Relaxed structures from a DFT study of H2 adsorbed on bare Co(0001)

They can include metastable forms and reference structures, such as a clean host or a free molecule. Learned potentials proposed many of the starting structures, and made any amorphous part.

A slab (Co64H2, net moment 115.3 μB), relaxed in r2SCAN+rVV10 with the first 32 atoms held:
66
Lattice="9.8533 0 0 -4.9267 8.5332 0 0 0 23" pbc="T T F"
Co 0 1.422 5
Co 2.463 1.422 5
Co 4.927 1.422 5
Co 7.39 1.422 5
Co -1.232 3.555 5
Co 1.232 3.555 5
Co 3.695 3.555 5
Co 6.158 3.555 5
Co -2.463 5.689 5
Co 0 5.689 5
Co 2.463 5.689 5
Co 4.927 5.689 5
Co -3.695 7.822 5
Co -1.232 7.822 5
Co 1.232 7.822 5
Co 3.695 7.822 5
Co 1.232 0.711 7.001
Co 3.695 0.711 7.001
Co 6.158 0.711 7.001
Co 8.622 0.711 7.001
Co 0 2.844 7.001
Co 2.463 2.844 7.001
Co 4.927 2.844 7.001
Co 7.39 2.844 7.001
Co -1.232 4.978 7.001
Co 1.232 4.978 7.001
Co 3.695 4.978 7.001
Co 6.158 4.978 7.001
Co -2.463 7.111 7.001
Co 0 7.111 7.001
Co 2.463 7.111 7.001
Co 4.927 7.111 7.001
Co -0.041 1.446 9.062
Co 2.422 1.446 9.063
Co 4.886 1.446 9.062
Co 7.349 1.446 9.062
Co -1.273 3.579 9.062
Co 1.191 3.579 9.063
Co 3.653 3.579 9.063
Co 6.117 3.579 9.062
Co -2.505 5.712 9.063
Co -0.041 5.712 9.062
Co 2.422 5.713 9.062
Co 4.886 5.712 9.062
Co -3.736 7.846 9.062
Co -1.273 7.846 9.062
Co 1.191 7.846 9.062
Co 3.654 7.846 9.062
Co 1.197 0.73 10.988
Co 3.661 0.73 10.987
Co 6.124 0.731 10.989
Co 8.587 0.731 10.989
Co -0.036 2.864 10.988
Co 2.429 2.864 10.993
Co 4.893 2.864 10.988
Co 7.355 2.864 10.989
Co -1.266 4.998 10.989
Co 1.197 4.998 10.988
Co 3.661 4.998 10.988
Co 6.124 4.997 10.989
Co -2.497 7.131 10.989
Co -0.034 7.131 10.989
Co 2.429 7.131 10.989
Co 4.892 7.131 10.989
H 2.571 2.198 14.038
H 2.307 2.605 14.604

A slab (Co64H2, net moment 115.5 μB), relaxed in r2SCAN+rVV10 with the first 32 atoms held:
66
Lattice="9.8533 0 0 -4.9267 8.5332 0 0 0 23" pbc="T T F"
Co 0 1.422 5
Co 2.463 1.422 5
Co 4.927 1.422 5
Co 7.39 1.422 5
Co -1.232 3.555 5
Co 1.232 3.555 5
Co 3.695 3.555 5
Co 6.158 3.555 5
Co -2.463 5.689 5
Co 0 5.689 5
Co 2.463 5.689 5
Co 4.927 5.689 5
Co -3.695 7.822 5
Co -1.232 7.822 5
Co 1.232 7.822 5
Co 3.695 7.822 5
Co 1.232 0.711 7.001
Co 3.695 0.711 7.001
Co 6.158 0.711 7.001
Co 8.622 0.711 7.001
Co 0 2.844 7.001
Co 2.463 2.844 7.001
Co 4.927 2.844 7.001
Co 7.39 2.844 7.001
Co -1.232 4.978 7.001
Co 1.232 4.978 7.001
Co 3.695 4.978 7.001
Co 6.158 4.978 7.001
Co -2.463 7.111 7.001
Co 0 7.111 7.001
Co 2.463 7.111 7.001
Co 4.927 7.111 7.001
Co 4.888 1.445 9.048
Co -0.028 1.434 9.085
Co 2.414 1.437 9.079
Co 7.355 1.445 9.059
Co -1.273 3.579 9.059
Co 1.187 3.577 9.057
Co 3.648 3.573 9.053
Co 6.119 3.584 9.06
Co -2.507 5.728 9.086
Co -0.045 5.711 9.058
Co 2.417 5.71 9.059
Co 4.88 5.709 9.052
Co -3.738 7.844 9.079
Co -1.283 7.839 9.082
Co 1.183 7.845 9.055
Co 3.646 7.844 9.054
Co 6.132 0.73 10.975
Co 8.586 0.731 10.986
Co 3.716 0.756 10.996
Co -0.032 2.855 10.983
Co 2.424 2.862 10.985
Co 4.894 2.867 10.974
Co 7.36 2.867 10.987
Co -1.272 5.002 10.983
Co 1.191 4.992 10.981
Co 3.656 4.987 10.974
Co 6.123 4.995 10.986
Co -0.037 7.124 10.986
Co 2.415 7.128 10.975
Co 4.836 7.103 10.986
Co 1.2 0.718 11.1
Co -2.509 7.136 11.105
H 2.613 0.133 12.017
H -3.916 7.724 12.046

A slab (Co64H2, net moment 103.4 μB), relaxed in rev-vdW-DF2 with the first 32 atoms held:
66
Lattice="9.8918 0 0 -4.9459 8.5665 0 0 0 23.0897" pbc="T T F"
Co 0 1.428 5.019
Co 2.473 1.428 5.019
Co 4.946 1.428 5.019
Co 7.419 1.428 5.019
Co -1.237 3.569 5.019
Co 1.237 3.569 5.019
Co 3.709 3.569 5.019
Co 6.182 3.569 5.019
Co -2.473 5.711 5.019
Co 0 5.711 5.019
Co 2.473 5.711 5.019
Co 4.946 5.711 5.019
Co -3.709 7.853 5.019
Co -1.237 7.853 5.019
Co 1.237 7.853 5.019
Co 3.709 7.853 5.019
Co 1.237 0.714 7.028
Co 3.709 0.714 7.028
Co 6.182 0.714 7.028
Co 8.656 0.714 7.028
Co 0 2.855 7.028
Co 2.473 2.855 7.028
Co 4.946 2.855 7.028
Co 7.419 2.855 7.028
Co -1.237 4.997 7.028
Co 1.237 4.997 7.028
Co 3.709 4.997 7.028
Co 6.182 4.997 7.028
Co -2.473 7.139 7.028
Co 0 7.139 7.028
Co 2.473 7.139 7.028
Co 4.946 7.139 7.028
Co 0.021 1.416 9.079
Co 2.473 1.417 9.076
Co 4.954 1.424 9.067
Co 7.43 1.424 9.068
Co -1.228 3.561 9.068
Co 1.246 3.565 9.066
Co 3.716 3.563 9.07
Co 6.19 3.565 9.07
Co -2.465 5.706 9.067
Co 0.009 5.705 9.066
Co 2.482 5.706 9.066
Co 4.955 5.708 9.07
Co -1.225 7.846 9.062
Co 1.246 7.847 9.066
Co 3.718 7.847 9.066
Co -3.7 7.859 9.076
Co 3.731 0.708 11.002
Co 6.187 0.709 11.012
Co 8.642 0.711 11.003
Co -0.004 2.868 11.003
Co 2.483 2.86 11.01
Co 4.952 2.853 11.013
Co 7.422 2.854 11.014
Co -1.23 4.995 11.012
Co 1.243 4.995 11.009
Co 3.714 4.994 11.012
Co 6.188 4.993 11.013
Co -2.457 7.122 11.002
Co 0.008 7.134 11.008
Co 2.478 7.134 11.009
Co 4.947 7.128 11.01
Co 1.237 0.714 11.108
H 1.014 0.323 12.65
H 1.47 1.098 12.65

A slab (Co64H2, net moment 105.6 μB), relaxed in vdW-DF2 with the first 32 atoms held:
66
Lattice="10.2031 0 0 -5.1016 8.8362 0 0 0 23.8165" pbc="T T F"
Co 0 1.472 5.178
Co 2.55 1.472 5.178
Co 5.102 1.472 5.178
Co 7.652 1.472 5.178
Co -1.276 3.681 5.178
Co 1.276 3.681 5.178
Co 3.826 3.681 5.178
Co 6.377 3.681 5.178
Co -2.55 5.891 5.178
Co 0 5.891 5.178
Co 2.55 5.891 5.178
Co 5.102 5.891 5.178
Co -3.826 8.1 5.178
Co -1.276 8.1 5.178
Co 1.276 8.1 5.178
Co 3.826 8.1 5.178
Co 1.276 0.736 7.25
Co 3.826 0.736 7.25
Co 6.377 0.736 7.25
Co 8.928 0.736 7.25
Co 0 2.945 7.25
Co 2.55 2.945 7.25
Co 5.102 2.945 7.25
Co 7.652 2.945 7.25
Co -1.276 5.155 7.25
Co 1.276 5.155 7.25
Co 3.826 5.155 7.25
Co 6.377 5.155 7.25
Co -2.55 7.363 7.25
Co 0 7.363 7.25
Co 2.55 7.363 7.25
Co 5.102 7.363 7.25
Co 0.03 1.455 9.383
Co 2.548 1.455 9.38
Co 5.115 1.467 9.352
Co 7.667 1.468 9.353
Co -1.264 3.671 9.353
Co 1.289 3.676 9.352
Co 3.84 3.672 9.353
Co 6.39 3.675 9.361
Co -2.54 5.882 9.352
Co 0.014 5.883 9.355
Co 2.564 5.883 9.355
Co 5.117 5.884 9.353
Co -3.812 8.111 9.38
Co -1.259 8.091 9.35
Co 1.289 8.092 9.355
Co 3.838 8.091 9.352
Co 3.859 0.728 11.342
Co 8.913 0.73 11.344
Co -0.001 2.962 11.343
Co 2.569 2.956 11.345
Co -2.527 7.339 11.342
Co 5.102 7.343 11.346
Co 6.386 0.73 11.357
Co 5.112 2.94 11.357
Co 7.661 2.94 11.359
Co -1.265 5.15 11.357
Co 3.837 5.149 11.355
Co 6.387 5.148 11.357
Co 1.287 5.151 11.355
Co 0.013 7.356 11.355
Co 2.56 7.356 11.355
Co 1.281 0.733 11.503
H 1.081 0.396 13.249
H 1.492 1.07 13.248

A slab (Co64H2, net moment 108.1 μB), relaxed in RPBE with the first 32 atoms held:
66
Lattice="10.0524 0 0 -5.0262 8.7056 0 0 0 23.4646" pbc="T T F"
Co 0 1.451 5.101
Co 2.513 1.451 5.101
Co 5.027 1.451 5.101
Co 7.539 1.451 5.101
Co -1.257 3.627 5.101
Co 1.257 3.627 5.101
Co 3.77 3.627 5.101
Co 6.282 3.627 5.101
Co -2.513 5.804 5.101
Co 0 5.804 5.101
Co 2.513 5.804 5.101
Co 5.026 5.804 5.101
Co -3.77 7.98 5.101
Co -1.257 7.98 5.101
Co 1.257 7.98 5.101
Co 3.77 7.98 5.101
Co 1.257 0.725 7.142
Co 3.77 0.725 7.142
Co 6.282 0.725 7.142
Co 8.796 0.725 7.142
Co 0 2.901 7.142
Co 2.513 2.901 7.142
Co 5.027 2.901 7.142
Co 7.539 2.901 7.142
Co -1.257 5.079 7.142
Co 1.257 5.079 7.142
Co 3.77 5.079 7.142
Co 6.282 5.079 7.142
Co -2.513 7.255 7.142
Co 0 7.255 7.142
Co 2.513 7.255 7.142
Co 5.027 7.255 7.142
Co 0.013 1.443 9.239
Co 2.503 1.444 9.237
Co 5.025 1.452 9.221
Co 7.542 1.452 9.222
Co -1.256 3.624 9.221
Co 1.257 3.628 9.222
Co 3.768 3.625 9.222
Co 6.282 3.628 9.226
Co -2.514 5.804 9.221
Co 0 5.803 9.22
Co 2.513 5.804 9.22
Co 5.027 5.806 9.223
Co -3.769 7.993 9.237
Co -1.254 7.979 9.218
Co 1.257 7.98 9.221
Co 3.769 7.979 9.222
Co 3.786 0.723 11.181
Co 6.281 0.724 11.19
Co 8.775 0.726 11.182
Co -0.011 2.919 11.182
Co 2.517 2.911 11.189
Co 5.026 2.903 11.191
Co 7.537 2.903 11.192
Co -1.256 5.08 11.19
Co 1.257 5.08 11.187
Co 3.768 5.079 11.188
Co 6.282 5.078 11.191
Co -2.503 7.241 11.181
Co 5.02 7.247 11.189
Co 0.002 7.254 11.187
Co 2.512 7.253 11.187
Co 1.25 0.729 11.302
H 1.031 0.348 12.868
H 1.487 1.1 12.868

A slab (Co64H2, net moment 103.4 μB), relaxed in rev-vdW-DF2 with the first 32 atoms held:
66
Lattice="9.8918 0 0 -4.9459 8.5665 0 0 0 23.0897" pbc="T T F"
Co 0 1.428 5.019
Co 2.473 1.428 5.019
Co 4.946 1.428 5.019
Co 7.419 1.428 5.019
Co -1.237 3.569 5.019
Co 1.237 3.569 5.019
Co 3.709 3.569 5.019
Co 6.182 3.569 5.019
Co -2.473 5.711 5.019
Co 0 5.711 5.019
Co 2.473 5.711 5.019
Co 4.946 5.711 5.019
Co -3.709 7.853 5.019
Co -1.237 7.853 5.019
Co 1.237 7.853 5.019
Co 3.709 7.853 5.019
Co 1.237 0.714 7.028
Co 3.709 0.714 7.028
Co 6.182 0.714 7.028
Co 8.656 0.714 7.028
Co 0 2.855 7.028
Co 2.473 2.855 7.028
Co 4.946 2.855 7.028
Co 7.419 2.855 7.028
Co -1.237 4.997 7.028
Co 1.237 4.997 7.028
Co 3.709 4.997 7.028
Co 6.182 4.997 7.028
Co -2.473 7.139 7.028
Co 0 7.139 7.028
Co 2.473 7.139 7.028
Co 4.946 7.139 7.028
Co 0.009 1.423 9.084
Co 2.466 1.423 9.08
Co 4.953 1.433 9.054
Co 7.424 1.429 9.07
Co -1.236 3.57 9.068
Co 1.235 3.569 9.067
Co 3.706 3.565 9.062
Co 6.185 3.575 9.069
Co -2.473 5.722 9.084
Co -0.001 5.711 9.067
Co 2.471 5.71 9.066
Co 4.943 5.704 9.057
Co -3.713 7.851 9.088
Co -1.244 7.851 9.081
Co 1.231 7.853 9.062
Co 3.702 7.854 9.058
Co 3.755 0.747 11.012
Co 6.186 0.715 11.004
Co 8.653 0.717 11.011
Co -0.002 2.856 11.013
Co 2.463 2.856 11.009
Co 4.945 2.866 11.005
Co 7.419 2.861 11.015
Co -1.241 5.004 11.013
Co 1.23 4.997 11.009
Co 3.699 4.99 11.002
Co 6.18 5.001 11.011
Co -0.009 7.136 11.009
Co 2.457 7.14 11.001
Co 4.885 7.107 11.006
Co 1.238 0.707 11.102
Co -2.486 7.151 11.102
H 2.643 0.095 12.029
H -3.912 7.75 12.04

A slab (Co64H2, net moment 105.7 μB), relaxed in vdW-DF2 with the first 32 atoms held:
66
Lattice="10.2031 0 0 -5.1016 8.8362 0 0 0 23.8165" pbc="T T F"
Co 0 1.472 5.178
Co 2.55 1.472 5.178
Co 5.102 1.472 5.178
Co 7.652 1.472 5.178
Co -1.276 3.681 5.178
Co 1.276 3.681 5.178
Co 3.826 3.681 5.178
Co 6.377 3.681 5.178
Co -2.55 5.891 5.178
Co 0 5.891 5.178
Co 2.55 5.891 5.178
Co 5.102 5.891 5.178
Co -3.826 8.1 5.178
Co -1.276 8.1 5.178
Co 1.276 8.1 5.178
Co 3.826 8.1 5.178
Co 1.276 0.736 7.25
Co 3.826 0.736 7.25
Co 6.377 0.736 7.25
Co 8.928 0.736 7.25
Co 0 2.945 7.25
Co 2.55 2.945 7.25
Co 5.102 2.945 7.25
Co 7.652 2.945 7.25
Co -1.276 5.155 7.25
Co 1.276 5.155 7.25
Co 3.826 5.155 7.25
Co 6.377 5.155 7.25
Co -2.55 7.363 7.25
Co 0 7.363 7.25
Co 2.55 7.363 7.25
Co 5.102 7.363 7.25
Co 5.123 1.473 9.34
Co 3.834 3.67 9.349
Co 5.11 5.879 9.345
Co 1.282 8.095 9.349
Co 3.83 8.095 9.346
Co 0.024 1.46 9.377
Co 2.555 1.459 9.374
Co 7.671 1.469 9.358
Co -1.263 3.676 9.358
Co 1.285 3.675 9.354
Co 6.392 3.682 9.356
Co -2.538 5.9 9.377
Co 0.011 5.883 9.354
Co 2.562 5.884 9.354
Co -3.819 8.092 9.377
Co -1.272 8.091 9.374
Co 6.4 0.729 11.348
Co 5.117 2.949 11.348
Co 3.831 5.136 11.347
Co 2.548 7.357 11.346
Co 8.94 0.736 11.354
Co 3.905 0.769 11.363
Co 0.016 2.935 11.359
Co 2.555 2.941 11.351
Co 7.669 2.943 11.362
Co 1.285 5.146 11.355
Co 6.394 5.147 11.352
Co -1.264 5.155 11.359
Co 0.009 7.348 11.352
Co 5.042 7.316 11.355
Co 1.291 0.72 11.467
Co -2.549 7.365 11.466
H 2.769 0.106 12.362
H -4.043 7.966 12.382

A slab (Co64H2, net moment 108.5 μB), relaxed in RPBE with the first 32 atoms held:
66
Lattice="10.0524 0 0 -5.0262 8.7056 0 0 0 23.4646" pbc="T T F"
Co 0 1.451 5.101
Co 2.513 1.451 5.101
Co 5.027 1.451 5.101
Co 7.539 1.451 5.101
Co -1.257 3.627 5.101
Co 1.257 3.627 5.101
Co 3.77 3.627 5.101
Co 6.282 3.627 5.101
Co -2.513 5.804 5.101
Co 0 5.804 5.101
Co 2.513 5.804 5.101
Co 5.026 5.804 5.101
Co -3.77 7.98 5.101
Co -1.257 7.98 5.101
Co 1.257 7.98 5.101
Co 3.77 7.98 5.101
Co 1.257 0.725 7.142
Co 3.77 0.725 7.142
Co 6.282 0.725 7.142
Co 8.796 0.725 7.142
Co 0 2.901 7.142
Co 2.513 2.901 7.142
Co 5.027 2.901 7.142
Co 7.539 2.901 7.142
Co -1.257 5.079 7.142
Co 1.257 5.079 7.142
Co 3.77 5.079 7.142
Co 6.282 5.079 7.142
Co -2.513 7.255 7.142
Co 0 7.255 7.142
Co 2.513 7.255 7.142
Co 5.027 7.255 7.142
Co 0.006 1.446 9.24
Co 2.503 1.446 9.235
Co 5.03 1.456 9.208
Co 7.542 1.453 9.223
Co -1.26 3.629 9.221
Co 1.252 3.627 9.22
Co 3.762 3.624 9.215
Co 6.282 3.634 9.22
Co -2.516 5.818 9.24
Co -0.005 5.805 9.22
Co 2.508 5.804 9.219
Co 5.019 5.799 9.211
Co -3.777 7.98 9.239
Co -1.267 7.978 9.235
Co 1.248 7.982 9.215
Co 3.758 7.983 9.212
Co 6.289 0.726 11.179
Co 8.796 0.728 11.187
Co 3.818 0.753 11.191
Co 0.001 2.898 11.188
Co 2.506 2.901 11.184
Co 5.027 2.91 11.178
Co 7.542 2.906 11.19
Co -1.26 5.084 11.188
Co 1.251 5.076 11.183
Co 3.762 5.07 11.176
Co 6.283 5.082 11.185
Co -0.005 7.25 11.185
Co 4.968 7.224 11.183
Co 2.499 7.254 11.176
Co 1.262 0.712 11.288
Co -2.526 7.268 11.288
H 2.687 0.103 12.205
H -3.962 7.866 12.217
